Relaxed structures from a DFT study of an N vacancy near the interface of pseudomorphic Al0.25Ga0.75N on GaN(0001)

They can include metastable forms and reference structures, such as a clean host or a free molecule. Learned potentials proposed many of the starting structures, and made any amorphous part.

A periodic cell (Al20Ga140N159, charge -1), relaxed in r2SCAN:
319
Lattice="12.7344 0 0 0 11.0283 0 0 0 25.7721" pbc="T T T"
N 7.961 10.183 0.581
N 3.172 1.863 0.677
N 9.562 1.875 0.725
N 12.729 1.861 0.718
N 1.583 4.615 0.72
N 4.763 4.633 0.728
N 7.949 4.627 0.726
N 11.141 4.622 0.722
N 3.176 7.382 0.715
N 6.366 7.383 0.662
N 9.546 7.382 0.71
N 12.732 7.376 0.668
N 1.59 10.131 0.719
N 4.768 10.137 0.711
N 11.141 10.134 0.707
N 6.325 1.895 0.818
Ga 1.592 0.946 1.333
Ga 11.136 0.944 1.341
Ga 4.756 0.95 1.345
Ga 7.943 0.963 1.32
Ga 3.18 3.693 1.342
Ga 1.583 6.459 1.334
Ga 4.776 6.474 1.335
Ga 7.949 6.468 1.333
Ga 11.142 6.467 1.335
Ga 3.186 9.217 1.344
Ga 6.388 9.237 1.277
Ga 9.522 9.24 1.291
Ga 12.728 9.208 1.331
Ga 6.352 3.723 1.378
Ga 9.542 3.71 1.355
Ga 12.727 3.697 1.351
N 1.587 0.941 3.296
N 4.758 0.936 3.313
N 7.957 0.938 3.295
N 11.14 0.938 3.303
N 3.179 3.695 3.303
N 6.362 3.714 3.332
N 9.545 3.702 3.312
N 12.729 3.696 3.307
N 1.585 6.453 3.296
N 4.772 6.462 3.297
N 7.954 6.461 3.295
N 11.14 6.458 3.295
N 3.179 9.21 3.302
N 6.373 9.217 3.26
N 9.538 9.219 3.267
N 12.729 9.208 3.293
Ga 3.176 1.857 3.938
Ga 6.36 1.858 3.916
Ga 9.544 1.857 3.926
Ga 12.73 1.855 3.932
Ga 1.587 4.615 3.93
Ga 4.766 4.624 3.937
Ga 7.956 4.626 3.94
Ga 11.138 4.619 3.932
Ga 3.178 7.374 3.927
Ga 6.365 7.385 3.917
Ga 9.545 7.383 3.913
Ga 12.731 7.373 3.93
Ga 1.587 10.13 3.925
Ga 4.778 10.126 3.918
Ga 7.954 10.133 3.92
Ga 11.133 10.126 3.916
N 3.178 1.853 5.896
N 6.363 1.853 5.884
N 9.547 1.853 5.888
N 12.731 1.852 5.891
N 1.587 4.61 5.89
N 4.768 4.613 5.895
N 7.957 4.614 5.897
N 11.14 4.611 5.891
N 3.179 7.366 5.887
N 6.364 7.37 5.881
N 9.548 7.37 5.878
N 12.731 7.366 5.888
N 1.588 10.124 5.886
N 4.775 10.12 5.883
N 7.955 10.123 5.882
N 11.137 10.121 5.88
Ga 1.587 0.932 6.523
Ga 4.774 0.931 6.515
Ga 7.954 0.933 6.515
Ga 11.137 0.93 6.516
Ga 3.178 3.691 6.525
Ga 6.363 3.69 6.518
Ga 9.548 3.69 6.521
Ga 12.731 3.69 6.523
Ga 1.588 6.447 6.521
Ga 11.137 6.449 6.518
Ga 4.773 6.451 6.519
Ga 7.956 6.452 6.517
Ga 3.181 9.204 6.518
Ga 6.365 9.205 6.519
Ga 9.546 9.205 6.518
Ga 12.73 9.205 6.517
N 1.588 0.925 8.479
N 4.772 0.925 8.475
N 7.956 0.925 8.474
N 11.14 0.924 8.475
N 3.18 3.683 8.481
N 6.364 3.683 8.479
N 9.549 3.682 8.478
N 12.732 3.683 8.482
N 1.589 6.439 8.478
N 4.773 6.441 8.477
N 7.957 6.442 8.476
N 11.139 6.44 8.476
N 3.181 9.197 8.478
N 6.365 9.197 8.477
N 9.548 9.197 8.478
N 12.731 9.197 8.475
Ga 3.181 1.843 9.111
Ga 6.364 1.842 9.111
Ga 9.548 1.843 9.109
Ga 12.731 1.842 9.114
Ga 1.59 4.601 9.116
Ga 4.772 4.602 9.113
Ga 7.957 4.602 9.11
Ga 11.139 4.602 9.113
Ga 3.181 7.357 9.113
Ga 6.365 7.359 9.111
Ga 9.548 7.357 9.113
Ga 12.731 7.358 9.11
Ga 1.588 10.115 9.113
Ga 4.774 10.116 9.112
Ga 7.955 10.116 9.112
Ga 11.141 10.116 9.112
N -0.001 1.834 11.07
N 3.182 1.836 11.065
N 6.366 1.833 11.068
N 9.549 1.836 11.063
N 1.592 4.595 11.073
N 4.771 4.594 11.07
N 7.96 4.594 11.067
N 11.139 4.594 11.07
N 3.182 7.348 11.069
N 6.365 7.35 11.065
N 9.55 7.347 11.069
N -0.001 7.351 11.064
N 1.588 10.109 11.07
N 4.776 10.109 11.069
N 7.955 10.109 11.069
N 11.144 10.109 11.069
Ga 1.592 0.918 11.711
Ga 4.772 0.918 11.708
Ga 7.959 0.918 11.708
Ga 11.14 0.918 11.709
Ga 3.182 3.671 11.712
Ga 6.366 3.674 11.697
Ga 9.549 3.672 11.709
Ga 12.733 3.673 11.701
Ga 1.589 6.432 11.71
Ga 4.774 6.431 11.709
Ga 7.956 6.43 11.707
Ga 11.144 6.431 11.709
Ga -0.001 9.186 11.709
Ga 3.182 9.188 11.698
Ga 6.365 9.186 11.708
Ga 9.55 9.188 11.697
N -0.001 3.666 13.648
N 6.366 3.666 13.643
N 3.182 9.181 13.643
N 9.552 9.18 13.642
N 1.622 0.928 13.67
N 4.743 0.929 13.666
N 7.99 0.927 13.666
N 11.112 0.929 13.666
N 3.183 3.63 13.671
N 9.55 3.63 13.667
N 1.56 6.441 13.669
N 4.804 6.439 13.667
N 7.927 6.438 13.665
N 11.175 6.439 13.667
N 0.001 9.144 13.667
N 6.365 9.144 13.666
Ga 0 1.828 14.293
Al 3.184 1.827 14.279
Ga 6.366 1.828 14.288
Al 9.551 1.827 14.275
Ga 1.591 4.584 14.292
Ga 4.776 4.582 14.291
Ga 7.958 4.581 14.291
Ga 11.142 4.582 14.291
Al 0 7.342 14.275
Ga 3.183 7.343 14.288
Al 6.366 7.338 14.268
Ga 9.551 7.339 14.281
Ga 1.592 10.1 14.29
Ga 4.772 10.101 14.286
Ga 7.959 10.098 14.284
Ga 11.144 10.101 14.285
N 3.185 1.821 16.172
N 9.552 1.82 16.165
N 0 1.856 16.247
N 6.368 1.855 16.239
N 1.561 4.561 16.245
N 4.808 4.555 16.245
N 7.928 4.554 16.245
N 11.173 4.556 16.245
N 0.001 7.336 16.166
N 6.366 7.328 16.156
N 3.184 7.373 16.241
N 9.553 7.364 16.23
N 1.623 10.078 16.244
N 4.74 10.08 16.236
N 7.99 10.07 16.235
N 11.117 10.079 16.235
Ga 7.966 0.903 16.849
Ga 4.781 6.416 16.849
Ga 7.953 6.416 16.845
Ga 11.151 6.416 16.849
Al 3.184 9.175 16.848
Ga 6.359 9.16 16.833
Al 9.559 9.167 16.827
Ga 1.6 0.908 16.861
Ga 4.774 0.909 16.862
Ga 11.133 0.908 16.86
Ga 3.184 3.65 16.858
Ga 9.55 3.644 16.862
Al 0.001 3.657 16.853
Al 6.368 3.651 16.858
Ga 1.586 6.421 16.854
Ga 0.001 9.168 16.852
N 6.37 3.637 18.748
N 0.003 3.652 18.741
N 3.183 9.173 18.735
N 9.575 9.153 18.703
N 1.628 0.922 18.816
N 4.754 0.923 18.816
N 7.994 0.899 18.794
N 11.103 0.921 18.815
N 3.182 3.614 18.81
N 9.549 3.601 18.817
N 1.561 6.432 18.807
N 4.804 6.423 18.799
N 7.927 6.426 18.794
N 11.183 6.423 18.8
N 0.004 9.133 18.804
N 6.347 9.115 18.773
Al 3.194 1.816 19.431
Al 9.531 1.798 19.446
Ga 12.731 1.822 19.431
Ga 1.587 4.571 19.421
Ga 4.785 4.563 19.419
Ga 7.952 4.566 19.42
Ga 11.148 4.563 19.419
Al 0.001 7.332 19.413
Ga 3.187 7.341 19.417
Al 6.364 7.323 19.401
Ga 9.555 7.33 19.402
Ga 7.966 10.048 19.357
Ga 1.6 10.088 19.42
Ga 4.773 10.09 19.416
Ga 11.137 10.086 19.411
Ga 6.394 1.804 19.461
N 3.202 1.818 21.319
N 9.508 1.787 21.341
N 0.002 7.338 21.299
N 6.357 7.304 21.282
N 7.998 9.94 21.254
N 6.427 1.823 21.422
N 12.727 1.853 21.388
N 4.81 4.546 21.366
N 11.175 4.543 21.369
N 1.559 4.561 21.375
N 7.927 4.555 21.366
N 9.566 7.338 21.351
N 3.186 7.38 21.37
N 1.627 10.079 21.372
N 4.746 10.082 21.365
N 11.113 10.076 21.363
Ga 6.361 9.138 21.943
Al 9.565 9.137 21.941
Ga 1.606 0.913 21.989
Ga 4.812 0.916 22.027
Ga 11.106 0.909 22.005
Al 6.378 3.648 21.998
Ga 9.538 3.637 21.981
Al -0.001 3.658 21.984
Ga 3.188 3.652 21.986
Ga 1.588 6.428 21.979
Ga 4.781 6.409 21.98
Ga 7.953 6.415 21.971
Ga 11.156 6.407 21.977
Ga 0 9.175 21.978
Al 3.192 9.188 21.98
Ga 7.984 0.707 22.114
N 9.592 9.146 23.83
N 1.63 0.961 23.943
N 3.178 3.649 23.94
N 0 3.681 23.874
N 9.559 3.702 23.928
N 6.334 3.781 23.866
N 1.557 6.468 23.934
N 4.794 6.48 23.932
N 7.926 6.477 23.924
N 11.194 6.46 23.93
N 6.347 9.136 23.897
N 0.001 9.177 23.933
N 3.189 9.223 23.87
N 4.839 0.991 23.973
N 11.01 0.978 23.962
Ga 7.976 10.2 24.278
Ga 12.701 1.85 24.538
Al 3.231 1.851 24.549
Ga 1.586 4.601 24.537
Ga 4.762 4.623 24.542
Ga 7.942 4.623 24.534
Ga 11.157 4.612 24.537
Al 0.001 7.375 24.539
Ga 3.184 7.389 24.53
Al 6.366 7.367 24.532
Ga 9.555 7.357 24.526
Ga 1.6 10.129 24.535
Ga 11.114 10.128 24.522
Ga 4.802 10.152 24.523
Al 9.399 1.942 24.608
Ga 6.651 1.962 24.617

A periodic cell (Al20Ga140N159, net moment 1 μB), relaxed in r2SCAN:
319
Lattice="12.7344 0 0 0 11.0283 0 0 0 25.7721" pbc="T T T"
N 9.518 1.821 0.603
N 3.171 1.83 0.67
N 6.35 1.833 0.747
N 12.72 1.837 0.707
N 1.583 4.588 0.711
N 4.77 4.582 0.714
N 7.947 4.589 0.71
N 11.135 4.589 0.706
N 3.175 7.345 0.712
N 6.356 7.342 0.671
N 12.725 7.348 0.667
N 9.54 7.351 0.712
N 1.581 10.103 0.711
N 4.758 10.098 0.716
N 11.128 10.104 0.709
N 7.945 10.093 0.751
Ga 1.583 0.916 1.337
Ga 4.751 0.909 1.349
Ga 7.946 0.91 1.347
Ga 11.119 0.917 1.319
Ga 3.175 3.662 1.339
Ga 9.537 3.66 1.319
Ga 12.726 3.673 1.346
Ga 1.577 6.43 1.337
Ga 4.77 6.425 1.338
Ga 7.945 6.431 1.338
Ga 11.136 6.433 1.335
Ga 12.722 9.181 1.336
Ga 6.359 3.67 1.353
Ga 3.169 9.181 1.35
Ga 6.346 9.171 1.351
Ga 9.541 9.183 1.353
N 1.582 0.916 3.292
N 4.761 0.913 3.303
N 7.956 0.918 3.3
N 11.126 0.92 3.277
N 3.175 3.669 3.295
N 6.36 3.674 3.305
N 9.543 3.664 3.277
N 12.726 3.673 3.297
N 1.58 6.43 3.293
N 4.768 6.428 3.294
N 7.95 6.429 3.294
N 11.135 6.43 3.29
N 3.172 9.185 3.302
N 6.354 9.181 3.304
N 9.544 9.185 3.305
N 12.724 9.185 3.292
Ga 3.172 1.834 3.938
Ga 6.358 1.834 3.932
Ga 9.543 1.835 3.937
Ga 12.722 1.834 3.925
Ga 1.584 4.592 3.931
Ga 4.766 4.591 3.934
Ga 7.954 4.59 3.928
Ga 11.132 4.59 3.925
Ga 3.175 7.346 3.932
Ga 6.358 7.344 3.938
Ga 9.543 7.347 3.933
Ga 12.725 7.349 3.933
Ga 1.581 10.105 3.931
Ga 4.764 10.103 3.938
Ga 7.95 10.104 3.931
Ga 11.134 10.109 3.928
N 3.176 1.836 5.89
N 6.361 1.835 5.887
N 9.546 1.837 5.888
N 12.727 1.836 5.881
N 1.585 4.593 5.886
N 4.769 4.593 5.888
N 7.956 4.592 5.884
N 11.135 4.593 5.881
N 3.177 7.349 5.887
N 6.361 7.348 5.891
N 9.545 7.35 5.887
N 12.728 7.351 5.887
N 1.585 10.107 5.886
N 4.768 10.106 5.892
N 7.952 10.107 5.887
N 11.137 10.11 5.884
Ga 1.584 0.917 6.523
Ga 4.769 0.917 6.525
Ga 7.953 0.917 6.524
Ga 11.137 0.918 6.525
Ga 3.177 3.675 6.525
Ga 6.362 3.674 6.523
Ga 9.546 3.675 6.525
Ga 12.727 3.674 6.521
Ga 1.586 6.431 6.524
Ga 4.769 6.431 6.526
Ga 7.954 6.43 6.524
Ga 11.136 6.43 6.522
Ga 3.176 9.188 6.526
Ga 6.361 9.188 6.525
Ga 9.545 9.189 6.522
Ga 12.727 9.189 6.523
N 1.587 0.919 8.478
N 4.772 0.919 8.479
N 7.956 0.919 8.478
N 11.139 0.919 8.478
N 3.18 3.677 8.479
N 6.364 3.676 8.48
N 9.548 3.677 8.478
N 12.731 3.676 8.478
N 1.588 6.433 8.478
N 4.771 6.433 8.48
N 7.956 6.433 8.478
N 11.139 6.433 8.477
N 3.179 9.19 8.482
N 6.364 9.19 8.479
N 9.548 9.191 8.479
N 12.73 9.191 8.477
Ga 3.18 1.838 9.114
Ga 6.364 1.837 9.116
Ga 9.548 1.839 9.114
Ga 12.731 1.838 9.116
Ga 1.589 4.596 9.116
Ga 4.771 4.596 9.117
Ga 7.957 4.596 9.117
Ga 11.139 4.596 9.116
Ga 3.18 7.351 9.117
Ga 6.364 7.352 9.114
Ga 9.548 7.351 9.115
Ga 12.731 7.353 9.113
Ga 1.587 10.11 9.116
Ga 4.773 10.11 9.117
Ga 7.955 10.11 9.116
Ga 11.14 10.11 9.116
N 0 1.838 11.071
N 3.184 1.84 11.066
N 6.367 1.838 11.072
N 9.551 1.84 11.066
N 1.594 4.599 11.071
N 4.773 4.599 11.072
N 7.961 4.599 11.072
N 11.14 4.599 11.071
N 0 7.354 11.066
N 3.183 7.351 11.073
N 6.367 7.354 11.067
N 9.55 7.352 11.07
N 1.589 10.113 11.072
N 4.777 10.112 11.072
N 7.956 10.113 11.071
N 11.145 10.113 11.071
Ga 1.594 0.922 11.711
Ga 4.774 0.922 11.711
Ga 7.96 0.922 11.71
Ga 11.141 0.922 11.71
Ga 0 3.679 11.699
Ga 3.184 3.676 11.711
Ga 6.367 3.678 11.7
Ga 9.551 3.677 11.71
Ga 1.59 6.436 11.711
Ga 4.777 6.436 11.712
Ga 7.957 6.437 11.711
Ga 11.144 6.437 11.71
Ga 0 9.191 11.71
Ga 3.183 9.192 11.701
Ga 6.367 9.191 11.711
Ga 9.55 9.192 11.699
N 0.003 3.681 13.645
N 6.369 3.68 13.646
N 3.186 9.194 13.648
N 9.552 9.194 13.645
N 1.627 0.941 13.67
N 4.747 0.94 13.67
N 7.993 0.941 13.67
N 11.115 0.94 13.669
N 3.187 3.644 13.671
N 9.553 3.646 13.67
N 1.563 6.455 13.671
N 4.809 6.455 13.672
N 7.93 6.456 13.671
N 11.175 6.457 13.67
N 0.003 9.158 13.67
N 6.369 9.158 13.671
Ga 0.005 1.843 14.284
Al 3.188 1.842 14.276
Ga 6.37 1.843 14.287
Al 9.554 1.843 14.272
Ga 1.595 4.599 14.287
Ga 4.779 4.598 14.289
Ga 7.96 4.6 14.286
Ga 11.147 4.601 14.285
Al 0.003 7.356 14.275
Ga 3.187 7.356 14.289
Al 6.37 7.357 14.277
Ga 9.553 7.357 14.288
Ga 1.595 10.113 14.287
Ga 4.778 10.113 14.29
Ga 7.961 10.113 14.286
Ga 11.144 10.111 14.285
N 3.192 1.843 16.17
N 9.558 1.845 16.165
N 0.009 1.88 16.239
N 6.373 1.879 16.242
N 1.568 4.582 16.244
N 4.813 4.581 16.246
N 7.93 4.584 16.242
N 11.181 4.586 16.24
N 0.005 7.357 16.169
N 3.189 7.392 16.245
N 6.371 7.359 16.172
N 9.554 7.395 16.245
N 1.628 10.096 16.244
N 4.75 10.096 16.247
N 7.994 10.097 16.242
N 11.115 10.093 16.24
Ga 1.606 0.927 16.847
Ga 7.971 0.928 16.843
Ga 11.147 0.925 16.837
Al 0.006 3.682 16.841
Al 6.373 3.679 16.847
Ga 9.556 3.681 16.838
Ga 1.59 6.441 16.849
Ga 11.152 6.445 16.849
Ga 0.004 9.188 16.848
Al 3.189 9.194 16.845
Al 9.553 9.197 16.847
Ga 4.778 0.928 16.852
Ga 3.191 3.674 16.851
Ga 4.787 6.44 16.852
Ga 7.957 6.443 16.851
Ga 6.373 9.19 16.854
N 0.008 3.684 18.733
N 6.377 3.674 18.741
N 3.189 9.192 18.737
N 9.55 9.202 18.741
N 1.638 0.943 18.803
N 4.758 0.943 18.81
N 8.008 0.949 18.795
N 11.128 0.94 18.789
N 3.194 3.643 18.808
N 9.559 3.657 18.79
N 1.564 6.457 18.806
N 4.816 6.453 18.81
N 7.931 6.46 18.809
N 11.178 6.466 18.806
N 0.005 9.159 18.805
N 6.377 9.162 18.812
Al 3.197 1.841 19.41
Ga 6.39 1.841 19.423
Ga 0.012 1.851 19.403
Al 9.572 1.853 19.373
Ga 1.595 4.596 19.41
Ga 4.794 4.591 19.419
Ga 7.959 4.598 19.41
Ga 11.157 4.604 19.404
Al 0.005 7.36 19.409
Ga 3.19 7.36 19.412
Al 6.373 7.36 19.413
Ga 9.552 7.373 19.418
Ga 1.603 10.111 19.41
Ga 4.774 10.109 19.413
Ga 7.969 10.13 19.426
Ga 11.14 10.112 19.408
N 9.618 1.881 21.239
N 3.2 1.838 21.297
N 0.005 7.361 21.298
N 6.37 7.358 21.3
N 0.024 1.885 21.361
N 6.399 1.859 21.386
N 1.571 4.579 21.368
N 4.828 4.566 21.38
N 7.931 4.579 21.37
N 11.191 4.601 21.363
N 3.19 7.385 21.37
N 9.546 7.413 21.38
N 1.626 10.092 21.368
N 4.739 10.087 21.368
N 7.988 10.13 21.39
N 11.107 10.097 21.369
Ga 11.157 0.934 21.947
Ga 9.569 3.687 21.948
Ga 1.613 0.925 21.969
Ga 4.785 0.917 21.972
Ga 8.06 0.983 22.05
Al 0.009 3.686 21.966
Ga 3.194 3.666 21.973
Al 6.386 3.652 21.99
Ga 1.587 6.439 21.972
Ga 4.79 6.43 21.976
Ga 7.952 6.441 21.974
Ga 11.148 6.458 21.971
Al 3.182 9.186 21.973
Ga 6.368 9.193 21.974
Al 9.533 9.221 21.99
Ga 12.732 9.191 21.971
N 1.622 0.934 23.927
N 4.711 0.914 23.924
N 11.121 0.939 23.909
N 3.181 3.625 23.93
N 6.392 3.585 23.888
N 9.56 3.658 23.91
N 12.731 3.684 23.861
N 4.809 6.416 23.934
N 7.912 6.441 23.931
N 1.545 6.45 23.929
N 11.156 6.481 23.93
N 6.327 9.121 23.926
N 3.161 9.17 23.866
N 12.711 9.155 23.928
N 9.479 9.253 23.888
Ga 0.007 1.85 24.528
Al 3.176 1.83 24.543
Al 9.593 1.869 24.47
Ga 4.793 4.546 24.535
Ga 1.59 4.592 24.53
Ga 7.947 4.576 24.531
Ga 11.15 4.617 24.527
Ga 3.18 7.336 24.532
Al 6.355 7.333 24.544
Ga 9.518 7.386 24.533
Al 12.724 7.359 24.541
Ga 1.58 10.101 24.53
Ga 4.744 10.087 24.533
Ga 11.111 10.11 24.53
Ga 6.394 1.692 24.563
Ga 7.84 10.193 24.568

A periodic cell (Al20Ga140N159, charge +2, net moment 1 μB), relaxed in r2SCAN:
319
Lattice="12.7344 0 0 0 11.0283 0 0 0 25.7721" pbc="T T T"
N -0.001 1.84 0.705
N 3.186 1.837 0.659
N 6.371 1.839 0.704
N 9.554 1.841 0.669
N 1.591 4.593 0.705
N 4.779 4.592 0.704
N 7.958 4.598 0.71
N 11.143 4.595 0.705
N 0 7.352 0.66
N 3.183 7.352 0.705
N 6.367 7.355 0.659
N 9.55 7.358 0.705
N 1.593 10.109 0.706
N 4.771 10.107 0.708
N 7.96 10.113 0.704
N 11.142 10.109 0.71
Ga 1.598 0.918 1.348
Ga 7.966 0.924 1.346
Ga 3.18 3.67 1.347
Ga 1.586 6.435 1.344
Ga 4.775 6.437 1.347
Ga 11.153 6.441 1.349
Ga 0.007 9.179 1.348
Ga 4.752 0.909 1.358
Ga 11.159 0.909 1.365
Ga 0.004 3.679 1.359
Ga 6.368 3.697 1.37
Ga 9.551 3.697 1.366
Ga 7.952 6.445 1.351
Ga 3.175 9.184 1.358
Ga 6.346 9.176 1.359
Ga 9.57 9.184 1.37
N 1.594 0.921 3.291
N 4.775 0.921 3.292
N 7.961 0.921 3.28
N 11.14 0.92 3.297
N -0.001 3.676 3.299
N 3.184 3.674 3.29
N 6.368 3.675 3.3
N 9.55 3.675 3.297
N 1.589 6.434 3.29
N 4.778 6.434 3.291
N 7.957 6.435 3.292
N 11.143 6.435 3.292
N -0.001 9.189 3.292
N 3.184 9.191 3.299
N 6.368 9.19 3.293
N 9.549 9.192 3.3
Ga 0.004 1.84 3.945
Ga 3.181 1.841 3.947
Ga 6.367 1.837 3.945
Ga 9.551 1.839 3.949
Ga 1.593 4.597 3.941
Ga 4.771 4.597 3.943
Ga 7.959 4.598 3.948
Ga 11.146 4.598 3.946
Ga 9.551 7.35 3.945
Ga 0.001 7.352 3.945
Ga 3.182 7.351 3.941
Ga 6.366 7.35 3.948
Ga 1.591 10.11 3.942
Ga 4.773 10.108 3.946
Ga 7.958 10.111 3.945
Ga 11.146 10.108 3.948
N 0 1.838 5.889
N 3.184 1.838 5.889
N 6.368 1.837 5.886
N 9.549 1.838 5.889
N 1.592 4.595 5.887
N 4.775 4.595 5.887
N 7.959 4.596 5.89
N 11.142 4.596 5.889
N -0.001 7.352 5.889
N 3.184 7.352 5.887
N 6.367 7.353 5.89
N 9.55 7.353 5.888
N 1.591 10.11 5.888
N 4.776 10.11 5.888
N 7.958 10.111 5.887
N 11.142 10.11 5.889
Ga 1.591 0.918 6.534
Ga 4.775 0.919 6.534
Ga 7.958 0.919 6.536
Ga 11.143 0.919 6.534
Ga 0 3.677 6.534
Ga 3.183 3.677 6.533
Ga 6.366 3.676 6.534
Ga 9.551 3.677 6.535
Ga 1.592 6.433 6.532
Ga 4.774 6.433 6.533
Ga 7.959 6.434 6.535
Ga 11.142 6.434 6.534
Ga 0 9.19 6.534
Ga 3.182 9.19 6.533
Ga 6.367 9.191 6.534
Ga 9.55 9.191 6.535
N 1.591 0.919 8.481
N 4.775 0.919 8.481
N 7.958 0.919 8.482
N 11.141 0.919 8.482
N -0.001 3.676 8.483
N 3.183 3.676 8.481
N 6.367 3.676 8.484
N 9.55 3.676 8.482
N 1.591 6.433 8.48
N 4.775 6.433 8.481
N 7.958 6.433 8.482
N 11.141 6.433 8.481
N -0.001 9.191 8.481
N 3.183 9.19 8.483
N 6.367 9.191 8.481
N 9.549 9.191 8.484
Ga -0.001 1.837 9.122
Ga 3.183 1.838 9.119
Ga 6.366 1.837 9.123
Ga 9.55 1.838 9.121
Ga 1.592 4.596 9.121
Ga 4.774 4.596 9.122
Ga 7.959 4.595 9.123
Ga 11.141 4.596 9.122
Ga -0.001 7.352 9.119
Ga 3.183 7.351 9.121
Ga 6.366 7.352 9.12
Ga 9.55 7.351 9.123
Ga 1.59 10.11 9.121
Ga 4.776 10.11 9.122
Ga 7.957 10.11 9.124
Ga 11.143 10.11 9.122
N 3.183 1.838 11.07
N 6.367 1.835 11.077
N 9.549 1.838 11.072
N 12.733 1.835 11.075
N 1.593 4.596 11.074
N 4.773 4.596 11.075
N 7.96 4.596 11.076
N 11.139 4.596 11.075
N 3.183 7.349 11.074
N 9.55 7.35 11.076
N -0.001 7.352 11.069
N 6.366 7.353 11.07
N 1.588 10.11 11.074
N 4.777 10.111 11.076
N 7.956 10.111 11.077
N 11.143 10.111 11.076
Ga 1.592 0.92 11.71
Ga 4.773 0.92 11.712
Ga 7.959 0.92 11.714
Ga 11.14 0.92 11.712
Ga -0.001 3.676 11.7
Ga 3.182 3.674 11.71
Ga 6.366 3.676 11.701
Ga 9.55 3.674 11.713
Ga 1.589 6.434 11.71
Ga 4.775 6.434 11.71
Ga 7.956 6.434 11.711
Ga 11.143 6.434 11.711
Ga -0.001 9.188 11.71
Ga 3.182 9.19 11.699
Ga 6.366 9.188 11.712
Ga 9.55 9.19 11.702
N 12.733 3.676 13.649
N 3.182 9.19 13.648
N 1.621 0.937 13.672
N 4.743 0.937 13.675
N 7.988 0.937 13.678
N 11.11 0.937 13.675
N 3.182 3.64 13.672
N 9.549 3.639 13.676
N 6.365 3.675 13.652
N 1.559 6.45 13.672
N 4.804 6.451 13.672
N 7.927 6.45 13.673
N 11.172 6.451 13.672
N 6.366 9.154 13.676
N 9.548 9.19 13.652
N 12.732 9.154 13.672
Ga -0.001 1.839 14.28
Al 3.181 1.838 14.268
Ga 6.365 1.838 14.283
Al 9.55 1.838 14.273
Ga 1.59 4.595 14.28
Ga 4.772 4.595 14.28
Ga 7.957 4.595 14.281
Ga 11.142 4.595 14.281
Al -0.001 7.352 14.269
Ga 3.181 7.352 14.28
Al 6.365 7.35 14.269
Ga 9.55 7.351 14.28
Ga 1.59 10.109 14.28
Ga 4.772 10.108 14.279
Ga 7.958 10.109 14.284
Ga 11.142 10.108 14.28
N 3.18 1.838 16.168
N 9.549 1.837 16.177
N 12.733 1.874 16.244
N 1.559 4.577 16.243
N 4.803 4.577 16.243
N 7.927 4.577 16.245
N 11.172 4.577 16.244
N 6.365 7.35 16.169
N 3.181 7.387 16.243
N 9.55 7.386 16.244
N 12.733 7.352 16.168
N 1.62 10.091 16.243
N 4.741 10.09 16.244
N 11.111 10.091 16.245
N 6.366 1.873 16.253
N 7.988 10.091 16.254
Ga 1.595 0.921 16.835
Ga 4.761 0.919 16.829
Ga 7.963 0.922 16.835
Ga 11.14 0.92 16.832
Al -0.001 3.676 16.833
Ga 3.18 3.67 16.835
Al 6.364 3.681 16.829
Ga 9.551 3.674 16.833
Ga 1.584 6.435 16.836
Ga 4.776 6.436 16.835
Ga 7.952 6.437 16.835
Ga 11.149 6.436 16.836
Ga 0 9.182 16.835
Al 3.179 9.188 16.832
Ga 6.36 9.179 16.829
Al 9.553 9.186 16.829
N -0.001 3.676 18.733
N 6.364 3.682 18.733
N 3.179 9.188 18.731
N 9.554 9.185 18.733
N 1.622 0.936 18.802
N 4.733 0.934 18.801
N 7.989 0.937 18.831
N 11.112 0.936 18.804
N 3.181 3.637 18.802
N 9.55 3.642 18.804
N 1.556 6.451 18.801
N 4.804 6.451 18.802
N 7.924 6.452 18.804
N 11.175 6.452 18.803
N 6.359 9.146 18.802
N 12.732 9.151 18.801
Ga 0.004 1.846 19.392
Al 3.174 1.84 19.393
Al 9.567 1.848 19.369
Ga 6.341 1.855 19.353
Ga 1.585 4.594 19.395
Ga 4.771 4.595 19.394
Ga 7.953 4.596 19.392
Ga 11.153 4.596 19.393
Al 6.362 7.344 19.394
Al 0.001 7.352 19.395
Ga 3.178 7.357 19.394
Ga 9.552 7.351 19.394
Ga 1.594 10.105 19.394
Ga 4.76 10.101 19.39
Ga 7.96 10.079 19.353
Ga 11.142 10.103 19.392
N 3.18 1.838 21.291
N 9.557 1.843 21.3
N 6.365 7.348 21.292
N -0.001 7.353 21.291
N 6.351 1.878 21.365
N 12.731 1.877 21.362
N 1.557 4.575 21.362
N 4.807 4.572 21.363
N 7.925 4.575 21.364
N 11.174 4.576 21.363
N 3.181 7.388 21.36
N 9.547 7.392 21.364
N 1.622 10.089 21.36
N 4.738 10.088 21.361
N 7.984 10.076 21.365
N 11.107 10.091 21.363
Ga 7.951 0.915 21.684
Ga 4.746 0.911 21.947
Ga 6.345 9.17 21.947
Ga 1.595 0.918 21.952
Ga 11.152 0.913 21.95
Al 0.002 3.678 21.959
Ga 3.178 3.67 21.957
Al 6.365 3.688 21.953
Ga 9.552 3.689 21.95
Ga 1.584 6.435 21.959
Ga 4.772 6.434 21.953
Ga 7.951 6.439 21.958
Ga 11.152 6.44 21.951
Ga 0.003 9.179 21.959
Al 3.175 9.184 21.96
Al 9.561 9.185 21.953
N 1.627 0.931 23.914
N 4.73 0.928 23.913
N 11.115 0.933 23.915
N 3.183 3.632 23.92
N 9.55 3.65 23.916
N -0.001 3.676 23.859
N 6.376 3.674 23.855
N 4.804 6.45 23.915
N 1.554 6.454 23.92
N 7.922 6.451 23.922
N 11.179 6.464 23.915
N 6.352 9.142 23.914
N 3.182 9.188 23.857
N 9.552 9.2 23.855
N 12.73 9.153 23.92
Al 3.157 1.842 24.54
Ga 0.037 1.85 24.533
Ga 1.589 4.6 24.531
Ga 4.752 4.61 24.534
Ga 7.956 4.602 24.544
Ga 11.176 4.624 24.534
Al 6.354 7.324 24.541
Ga 9.557 7.331 24.535
Al 0.006 7.358 24.538
Ga 3.174 7.356 24.53
Ga 1.594 10.101 24.531
Ga 4.752 10.095 24.542
Ga 11.152 10.102 24.543
Ga 6.201 1.929 24.586
Al 9.765 1.963 24.62
Ga 7.953 9.919 24.586
